Relaxed surfaces of La2SeCl2 (R-3m)

Miller indices refer to the conventional cell with roughly a = 4.2 Å, c = 30.7 Å. A slab's termination, or an adsorbate's site, needn't be the most stable one. Unless it was free, the lattice is the bulk crystal's, which may come from another functional.

A (0001) slab (4 Cl, 4 La and 2 Se atoms), relaxed in r2SCAN+D4:
10
Lattice="4.238 0 0 -2.119 3.6702 0 0 0 31.8201" pbc="T T F"
Cl 0 0 7.792
La 2.119 1.223 9.459
Se 0 2.447 11.141
La 0 0 12.822
Cl 2.119 1.223 14.48
Cl 0 2.447 17.34
La 0 0 18.998
Se 2.119 1.223 20.679
La 0 2.447 22.361
Cl 0 0 24.028
